Relaxed structures from a DFT study of the Al vacancy at the threading edge (a-type) dislocation in AlN (P63mc)

They can include metastable forms and reference structures, such as a clean host or a free molecule. Learned potentials proposed many of the starting structures, and made any amorphous part.

The defect in the dipole's cell (Al339N340, charge -1), relaxed in r2SCAN:
679
Lattice="26.4386 0 -0.0002 1.6211 26.9622 -0.0001 0 0 9.9566" pbc="T T T"
Al 23.709 13.529 0.001
Al 1.507 16.631 0.001
Al 19.476 16.561 0
Al 20.328 21.945 0.012
Al 27.18 21.979 0.002
N 9.008 9.063 1.825
N 22.302 16.322 1.828
N 25.103 16.381 1.835
N 21.18 19.199 1.791
N 26.259 19.252 1.791
N 18.871 0.239 1.897
N 22.144 0.179 1.896
N 25.427 0.23 1.898
N 2.31 0.373 1.898
N 15.566 0.393 1.897
N 5.646 0.551 1.899
N 8.952 0.646 1.9
N 12.249 0.572 1.898
N 20.537 2.846 1.895
N 23.775 2.833 1.895
N 0.601 2.905 1.897
N 17.286 2.94 1.897
N 3.913 3.06 1.899
N 13.989 3.105 1.899
N 7.277 3.275 1.902
N 10.634 3.305 1.903
N 18.987 5.549 1.895
N 22.171 5.488 1.893
N 25.36 5.507 1.894
N 2.142 5.613 1.899
N 15.779 5.681 1.9
N 5.428 5.821 1.906
N 12.495 5.896 1.909
N 8.994 6.248 1.932
N 20.664 8.208 1.886
N 23.729 8.174 1.886
N 26.787 8.247 1.886
N 17.627 8.334 1.886
N 3.353 8.426 1.883
N 14.647 8.521 1.883
N 6.239 8.711 1.862
N 11.788 8.795 1.858
N 22.216 10.887 1.878
N 25.202 10.909 1.878
N 19.247 11.011 1.879
N 1.713 11.083 1.878
N 16.311 11.206 1.882
N 4.618 11.341 1.876
N 13.407 11.429 1.874
N 7.508 11.612 1.862
N 10.503 11.643 1.861
N 23.707 13.573 1.873
N 20.783 13.675 1.867
N 26.619 13.735 1.868
N 17.871 13.897 1.88
N 3.084 13.995 1.878
N 14.95 14.098 1.878
N 6.008 14.225 1.874
N 9.006 14.318 1.872
N 12.009 14.272 1.873
N 1.535 16.645 1.883
N 19.44 16.575 1.883
N 16.512 16.773 1.877
N 4.475 16.86 1.877
N 13.541 16.924 1.878
N 7.483 16.977 1.878
N 10.52 16.997 1.878
N 18.21 19.425 1.859
N 2.802 19.478 1.863
N 5.871 19.607 1.878
N 12.087 19.65 1.881
N 15.172 19.562 1.876
N 8.979 19.666 1.882
N 23.793 21.82 1.86
N 20.27 21.934 1.897
N 27.196 21.952 1.91
N 16.984 22.133 1.887
N 4.089 22.16 1.891
N 7.337 22.277 1.89
N 10.552 22.312 1.889
N 13.758 22.261 1.888
N 22.102 24.495 1.899
N 25.418 24.508 1.901
N 2.321 24.655 1.898
N 18.77 24.654 1.896
N 5.649 24.83 1.895
N 15.463 24.83 1.893
N 8.934 24.937 1.894
N 12.193 24.938 1.894
Al 19.621 18.391 2.443
Al 1.38 18.451 2.45
Al 18.591 21.2 2.45
Al 18.895 2.038 2.474
Al 22.152 1.979 2.474
Al 25.417 2.028 2.475
Al 2.281 2.168 2.476
Al 15.609 2.19 2.475
Al 5.622 2.354 2.477
Al 12.284 2.38 2.475
Al 8.96 2.463 2.475
Al 20.565 4.64 2.478
Al 23.768 4.626 2.478
Al 0.551 4.698 2.48
Al 17.355 4.735 2.479
Al 3.819 4.849 2.482
Al 14.098 4.899 2.481
Al 7.161 5.06 2.507
Al 10.734 5.106 2.495
Al 19.105 7.345 2.483
Al 22.187 7.281 2.482
Al 25.282 7.3 2.483
Al 1.916 7.405 2.485
Al 16.062 7.476 2.484
Al 4.923 7.592 2.487
Al 13.086 7.662 2.486
Al 7.772 7.903 2.49
Al 10.284 7.96 2.497
Al 20.698 10 2.482
Al 23.716 9.963 2.482
Al 26.728 10.039 2.482
Al 17.718 10.134 2.481
Al 3.249 10.225 2.48
Al 14.78 10.324 2.479
Al 6.153 10.496 2.476
Al 11.883 10.569 2.477
Al 9.014 10.765 2.475
Al 22.217 12.666 2.482
Al 25.207 12.688 2.481
Al 19.266 12.805 2.477
Al 1.706 12.878 2.477
Al 16.348 13.012 2.478
Al 4.614 13.135 2.478
Al 13.428 13.219 2.477
Al 7.528 13.368 2.479
Al 10.498 13.396 2.479
Al 23.717 15.337 2.474
Al 20.8 15.454 2.475
Al 26.615 15.519 2.476
Al 17.914 15.702 2.479
Al 3.068 15.792 2.481
Al 14.984 15.896 2.476
Al 6.007 16.004 2.478
Al 12.014 16.05 2.477
Al 9.006 16.092 2.478
Al 22.353 18.033 2.545
Al 25.053 18.117 2.538
Al 16.652 18.574 2.464
Al 4.37 18.651 2.468
Al 13.609 18.713 2.47
Al 7.439 18.762 2.472
Al 10.53 18.781 2.473
Al 22.241 20.701 2.517
Al 25.458 20.879 2.482
Al 2.479 21.246 2.459
Al 15.34 21.349 2.464
Al 5.742 21.39 2.467
Al 12.143 21.437 2.469
Al 8.953 21.453 2.47
Al 23.757 23.607 2.45
Al 20.406 23.701 2.455
Al 27.111 23.742 2.463
Al 4.018 23.946 2.467
Al 17.083 23.921 2.462
Al 7.311 24.068 2.47
Al 10.563 24.105 2.471
Al 13.808 24.054 2.468
Al 22.118 26.303 2.468
Al 25.41 26.311 2.47
Al 2.291 26.45 2.472
Al 18.814 26.446 2.47
Al 5.627 26.625 2.472
Al 15.5 26.627 2.47
Al 8.935 26.738 2.472
Al 12.21 26.74 2.471
N 23.68 19.312 2.752
N 7.739 7.823 4.346
N 10.313 7.86 4.347
N 9.018 10.734 4.333
N 23.72 15.277 4.347
N 1.452 18.436 4.348
N 19.548 18.363 4.343
N 22.153 2.004 4.385
N 18.894 2.063 4.385
N 25.42 2.055 4.386
N 2.286 2.201 4.387
N 15.605 2.218 4.387
N 5.63 2.386 4.392
N 12.279 2.408 4.392
N 8.96 2.489 4.392
N 23.768 4.642 4.382
N 0.55 4.716 4.384
N 17.359 4.749 4.384
N 20.567 4.654 4.382
N 3.818 4.872 4.388
N 14.103 4.917 4.389
N 7.19 5.102 4.395
N 10.726 5.133 4.396
N 19.11 7.339 4.374
N 22.187 7.28 4.375
N 25.278 7.3 4.375
N 1.906 7.397 4.373
N 16.077 7.461 4.373
N 4.897 7.568 4.367
N 13.12 7.632 4.367
N 23.717 9.948 4.369
N 20.692 9.982 4.37
N 26.736 10.019 4.369
N 17.709 10.109 4.37
N 3.263 10.197 4.368
N 14.776 10.3 4.37
N 6.161 10.467 4.36
N 11.881 10.537 4.357
N 22.21 12.634 4.364
N 25.221 12.655 4.363
N 1.74 12.833 4.364
N 19.239 12.762 4.364
N 16.332 12.985 4.369
N 4.635 13.11 4.366
N 13.415 13.195 4.366
N 7.541 13.346 4.357
N 10.494 13.375 4.356
N 20.751 15.37 4.351
N 26.675 15.429 4.352
N 17.893 15.673 4.367
N 3.093 15.768 4.368
N 14.968 15.874 4.368
N 6.023 15.988 4.365
N 12.006 16.035 4.366
N 9.01 16.08 4.365
N 22.184 17.863 4.374
N 25.237 17.918 4.369
N 4.401 18.643 4.368
N 16.619 18.558 4.366
N 13.596 18.707 4.371
N 7.449 18.76 4.371
N 10.528 18.78 4.372
N 25.609 20.974 4.435
N 18.564 21.203 4.387
N 2.508 21.263 4.387
N 5.751 21.406 4.381
N 12.141 21.449 4.379
N 15.333 21.359 4.38
N 8.955 21.466 4.379
N 23.762 23.614 4.389
N 20.4 23.769 4.379
N 27.129 23.799 4.382
N 4.029 23.983 4.383
N 17.073 23.953 4.38
N 7.317 24.095 4.382
N 10.563 24.127 4.382
N 13.803 24.077 4.381
N 22.12 26.333 4.386
N 25.412 26.341 4.387
N 2.301 26.49 4.386
N 18.807 26.481 4.386
N 5.636 26.661 4.387
N 15.492 26.658 4.386
N 8.939 26.766 4.387
N 12.207 26.766 4.386
N 21.923 20.914 4.453
Al 23.691 18.847 4.67
Al 5.42 5.828 4.944
Al 12.514 5.899 4.94
Al 9.005 6.303 4.866
Al 9.012 9.004 4.945
Al 1.541 16.634 4.948
Al 19.437 16.562 4.946
Al 20.309 21.959 4.937
Al 22.144 0.196 4.961
Al 18.871 0.254 4.959
Al 25.427 0.251 4.961
Al 2.312 0.402 4.962
Al 15.568 0.414 4.96
Al 5.649 0.577 4.961
Al 12.25 0.592 4.959
Al 8.954 0.666 4.959
Al 23.775 2.849 4.963
Al 0.6 2.926 4.962
Al 20.537 2.859 4.963
Al 17.288 2.955 4.961
Al 3.913 3.085 4.96
Al 13.992 3.124 4.959
Al 7.279 3.303 4.954
Al 10.636 3.325 4.953
Al 22.171 5.495 4.964
Al 25.356 5.516 4.964
Al 2.133 5.623 4.96
Al 18.993 5.553 4.963
Al 15.793 5.685 4.957
Al 20.663 8.2 4.968
Al 23.728 8.17 4.969
Al 26.786 8.239 4.969
Al 17.63 8.32 4.967
Al 3.35 8.408 4.968
Al 14.656 8.501 4.967
Al 6.243 8.679 4.958
Al 11.784 8.755 4.958
Al 22.212 10.868 4.971
Al 25.21 10.889 4.971
Al 19.235 10.985 4.969
Al 1.731 11.055 4.969
Al 16.303 11.185 4.966
Al 4.632 11.318 4.965
Al 13.398 11.405 4.966
Al 7.523 11.584 4.964
Al 10.496 11.614 4.964
Al 23.71 13.536 4.968
Al 20.755 13.626 4.972
Al 26.654 13.681 4.972
Al 17.859 13.876 4.964
Al 3.101 13.974 4.964
Al 14.938 14.079 4.966
Al 6.025 14.207 4.966
Al 9.009 14.304 4.966
Al 12 14.254 4.967
Al 22.258 16.193 5.002
Al 25.156 16.241 4.995
Al 16.504 16.76 4.964
Al 4.486 16.851 4.967
Al 13.536 16.914 4.967
Al 7.488 16.972 4.967
Al 10.519 16.991 4.967
Al 21.107 19.177 5.024
Al 26.316 19.231 5.018
Al 18.189 19.42 4.968
Al 2.827 19.479 4.973
Al 5.88 19.612 4.968
Al 15.166 19.563 4.966
Al 8.981 19.672 4.967
Al 12.086 19.653 4.966
Al 23.769 21.792 5.032
Al 27.215 21.999 4.955
Al 4.091 22.188 4.963
Al 16.996 22.153 4.959
Al 7.338 22.297 4.964
Al 10.554 22.327 4.963
Al 13.762 22.277 4.962
Al 22.101 24.506 4.954
Al 25.417 24.517 4.957
Al 2.322 24.686 4.96
Al 18.777 24.668 4.955
Al 15.467 24.849 4.959
Al 5.65 24.858 4.962
Al 8.936 24.958 4.962
Al 12.195 24.956 4.961
N 23.691 19.053 6.5
N 6.24 8.71 6.84
N 11.788 8.795 6.837
N 9.008 9.063 6.803
N 7.508 11.612 6.84
N 10.503 11.642 6.839
N 23.707 13.56 6.84
N 1.544 16.641 6.844
N 19.429 16.568 6.843
N 18.87 0.239 6.874
N 22.144 0.18 6.875
N 25.429 0.232 6.875
N 2.312 0.375 6.876
N 15.566 0.392 6.875
N 5.647 0.552 6.877
N 8.953 0.646 6.879
N 12.25 0.572 6.877
N 20.537 2.846 6.873
N 23.776 2.833 6.874
N 0.602 2.906 6.875
N 17.285 2.94 6.875
N 3.913 3.06 6.878
N 13.989 3.105 6.878
N 7.277 3.275 6.88
N 10.634 3.305 6.881
N 18.987 5.548 6.873
N 22.171 5.487 6.871
N 25.361 5.507 6.873
N 2.142 5.613 6.877
N 15.779 5.681 6.879
N 5.429 5.821 6.885
N 12.495 5.895 6.887
N 8.995 6.248 6.911
N 20.663 8.206 6.864
N 23.729 8.172 6.864
N 26.788 8.245 6.864
N 17.626 8.332 6.866
N 3.354 8.423 6.862
N 14.647 8.52 6.861
N 22.215 10.882 6.856
N 25.203 10.903 6.856
N 19.245 11.006 6.86
N 1.717 11.077 6.859
N 16.31 11.205 6.86
N 4.619 11.339 6.854
N 13.406 11.429 6.853
N 20.774 13.664 6.856
N 26.63 13.718 6.857
N 17.868 13.892 6.857
N 3.087 13.991 6.856
N 14.948 14.097 6.857
N 6.01 14.224 6.852
N 9.006 14.318 6.85
N 12.009 14.272 6.852
N 22.282 16.276 6.857
N 25.127 16.318 6.853
N 16.504 16.772 6.856
N 4.482 16.861 6.855
N 13.538 16.924 6.857
N 7.485 16.978 6.856
N 10.52 16.997 6.857
N 21.068 19.237 6.895
N 26.347 19.287 6.892
N 18.185 19.416 6.865
N 2.824 19.473 6.869
N 5.88 19.607 6.864
N 15.163 19.563 6.862
N 8.981 19.667 6.863
N 12.085 19.65 6.863
N 23.775 21.83 6.915
N 20.297 21.949 6.853
N 27.224 21.988 6.865
N 16.989 22.134 6.866
N 4.094 22.164 6.87
N 7.339 22.279 6.869
N 10.552 22.313 6.868
N 13.759 22.263 6.868
N 22.1 24.501 6.873
N 25.423 24.511 6.876
N 2.326 24.663 6.875
N 18.771 24.651 6.871
N 5.65 24.832 6.873
N 15.464 24.829 6.872
N 8.935 24.938 6.873
N 12.193 24.938 6.873
Al 22.424 18.082 7.313
Al 24.99 18.129 7.314
Al 17.909 15.699 7.448
Al 3.072 15.791 7.449
Al 21.938 20.919 7.385
Al 25.587 20.991 7.404
Al 2.488 21.246 7.441
Al 18.587 21.191 7.43
Al 15.341 21.349 7.444
Al 5.744 21.391 7.448
Al 12.144 21.438 7.449
Al 20.402 23.729 7.443
Al 27.124 23.766 7.449
Al 4.021 23.949 7.449
Al 17.082 23.922 7.446
Al 13.808 24.054 7.448
Al 22.117 26.309 7.448
Al 25.412 26.317 7.449
Al 18.812 26.447 7.449
Al 15.499 26.627 7.449
Al 18.895 2.039 7.453
Al 22.152 1.98 7.453
Al 25.417 2.029 7.454
Al 2.282 2.169 7.455
Al 15.609 2.19 7.453
Al 5.622 2.354 7.455
Al 12.284 2.38 7.454
Al 8.96 2.463 7.454
Al 20.565 4.64 7.457
Al 23.768 4.626 7.457
Al 0.552 4.698 7.458
Al 17.355 4.735 7.457
Al 3.819 4.849 7.461
Al 14.098 4.898 7.459
Al 7.161 5.06 7.486
Al 10.734 5.106 7.474
Al 19.105 7.344 7.461
Al 22.187 7.28 7.46
Al 25.282 7.3 7.461
Al 1.917 7.404 7.464
Al 16.061 7.475 7.463
Al 4.924 7.591 7.466
Al 13.086 7.661 7.464
Al 7.772 7.903 7.468
Al 10.284 7.96 7.475
Al 20.697 9.997 7.461
Al 23.716 9.961 7.461
Al 26.729 10.036 7.461
Al 17.716 10.132 7.461
Al 3.252 10.222 7.46
Al 14.779 10.323 7.458
Al 6.154 10.495 7.454
Al 11.883 10.568 7.455
Al 9.014 10.764 7.453
Al 22.218 12.661 7.458
Al 25.206 12.682 7.459
Al 19.26 12.799 7.46
Al 1.713 12.87 7.459
Al 16.346 13.01 7.455
Al 4.616 13.134 7.455
Al 13.427 13.219 7.455
Al 7.529 13.367 7.457
Al 10.498 13.395 7.457
Al 23.717 15.314 7.466
Al 20.781 15.446 7.46
Al 26.637 15.504 7.458
Al 14.98 15.895 7.454
Al 6.01 16.003 7.456
Al 12.013 16.049 7.456
Al 9.007 16.091 7.456
Al 1.406 18.425 7.471
Al 19.587 18.355 7.473
Al 4.382 18.646 7.457
Al 16.637 18.569 7.454
Al 13.605 18.712 7.453
Al 7.443 18.761 7.455
Al 10.53 18.781 7.454
Al 8.953 21.454 7.45
Al 23.76 23.637 7.452
Al 7.312 24.069 7.45
Al 10.563 24.105 7.45
Al 2.295 26.455 7.451
Al 5.628 26.626 7.451
Al 8.935 26.738 7.451
Al 12.21 26.74 7.45
N 22.893 18.018 9.23
N 24.543 18.048 9.233
N 4.895 7.571 9.346
N 13.121 7.633 9.345
N 7.738 7.824 9.325
N 10.313 7.86 9.325
N 20.693 9.985 9.348
N 23.717 9.951 9.348
N 26.736 10.023 9.348
N 17.715 10.118 9.35
N 3.257 10.207 9.348
N 14.778 10.302 9.348
N 6.159 10.469 9.338
N 11.882 10.538 9.336
N 9.017 10.735 9.312
N 22.213 12.637 9.341
N 25.218 12.658 9.341
N 19.26 12.789 9.346
N 1.72 12.861 9.347
N 16.341 12.99 9.348
N 4.627 13.115 9.345
N 13.419 13.197 9.344
N 7.538 13.348 9.335
N 10.494 13.376 9.335
N 23.722 15.245 9.328
N 20.82 15.447 9.338
N 26.609 15.505 9.34
N 17.932 15.684 9.344
N 3.058 15.779 9.344
N 14.986 15.878 9.348
N 6.007 15.991 9.345
N 12.012 16.037 9.345
N 9.006 16.082 9.344
N 21.953 20.99 9.337
N 25.561 21.031 9.341
N 18.596 21.194 9.349
N 22.153 2.005 9.363
N 18.892 2.064 9.364
N 25.421 2.056 9.364
N 2.286 2.2 9.366
N 15.605 2.217 9.365
N 5.63 2.385 9.37
N 12.279 2.406 9.37
N 8.96 2.487 9.371
N 23.768 4.643 9.36
N 0.55 4.717 9.362
N 20.567 4.655 9.36
N 17.359 4.75 9.362
N 3.818 4.873 9.367
N 14.104 4.917 9.368
N 7.189 5.102 9.374
N 10.726 5.132 9.375
N 19.11 7.341 9.353
N 22.187 7.282 9.353
N 25.279 7.301 9.353
N 1.906 7.399 9.351
N 16.079 7.464 9.352
N 19.805 18.335 9.353
N 1.208 18.406 9.354
N 4.32 18.638 9.355
N 16.707 18.554 9.353
N 13.623 18.706 9.353
N 7.426 18.76 9.353
N 10.53 18.78 9.352
N 2.472 21.252 9.36
N 5.737 21.4 9.359
N 12.145 21.446 9.357
N 15.347 21.353 9.356
N 8.951 21.463 9.357
N 23.759 23.652 9.368
N 20.402 23.764 9.362
N 27.124 23.791 9.369
N 17.079 23.943 9.36
N 4.023 23.972 9.363
N 7.314 24.09 9.362
N 10.563 24.124 9.36
N 13.805 24.073 9.36
N 22.117 26.339 9.365
N 25.415 26.345 9.366
N 2.3 26.487 9.366
N 18.807 26.478 9.363
N 5.635 26.657 9.366
N 15.493 26.654 9.364
N 8.938 26.764 9.365
N 12.207 26.764 9.365
Al 9.005 6.303 9.844
Al 22.144 0.197 9.939
Al 18.869 0.256 9.939
Al 25.428 0.252 9.94
Al 2.311 0.4 9.941
Al 15.568 0.412 9.939
Al 5.648 0.575 9.939
Al 12.251 0.59 9.938
Al 8.954 0.664 9.938
Al 23.776 2.849 9.941
Al 0.601 2.927 9.941
Al 20.537 2.86 9.941
Al 17.287 2.956 9.94
Al 3.913 3.085 9.939
Al 13.992 3.124 9.937
Al 7.279 3.303 9.932
Al 10.636 3.325 9.932
Al 22.171 5.496 9.943
Al 25.357 5.517 9.942
Al 2.133 5.624 9.938
Al 18.992 5.555 9.941
Al 15.793 5.687 9.936
Al 5.419 5.83 9.922
Al 12.515 5.899 9.918
Al 20.663 8.203 9.946
Al 23.728 8.171 9.947
Al 26.786 8.242 9.947
Al 17.633 8.325 9.945
Al 3.348 8.414 9.946
Al 14.657 8.503 9.945
Al 6.243 8.681 9.937
Al 11.785 8.755 9.937
Al 9.012 9.005 9.923
Al 22.212 10.872 9.949
Al 25.21 10.893 9.95
Al 19.243 11.001 9.946
Al 1.723 11.07 9.947
Al 16.306 11.189 9.946
Al 4.631 11.322 9.944
Al 13.399 11.406 9.944
Al 7.522 11.585 9.942
Al 10.496 11.615 9.943
Al 20.784 13.666 9.945
Al 26.625 13.719 9.945
Al 17.868 13.883 9.945
Al 3.094 13.98 9.946
Al 14.943 14.08 9.946
Al 6.02 14.208 9.946
Al 9.008 14.305 9.944
Al 12.002 14.255 9.946
Al 22.353 16.294 9.921
Al 25.064 16.329 9.926
Al 4.464 16.848 9.948
Al 16.53 16.757 9.946
Al 13.546 16.913 9.947
Al 7.479 16.971 9.947
Al 10.52 16.991 9.946
Al 21.493 19.226 9.911
Al 25.956 19.262 9.907
Al 18.332 19.404 9.936
Al 2.694 19.46 9.94
Al 5.837 19.605 9.944
Al 15.214 19.556 9.942
Al 8.972 19.669 9.944
Al 12.098 19.65 9.944
Al 23.754 21.787 9.902
Al 17.015 22.135 9.937
Al 4.071 22.171 9.941
Al 7.331 22.29 9.942
Al 10.554 22.323 9.941
Al 13.77 22.27 9.94
Al 22.101 24.511 9.938
Al 25.414 24.521 9.941
Al 2.316 24.679 9.942
Al 18.781 24.664 9.941
Al 15.471 24.843 9.938
Al 5.646 24.851 9.94
Al 8.935 24.955 9.94
Al 12.196 24.953 9.939
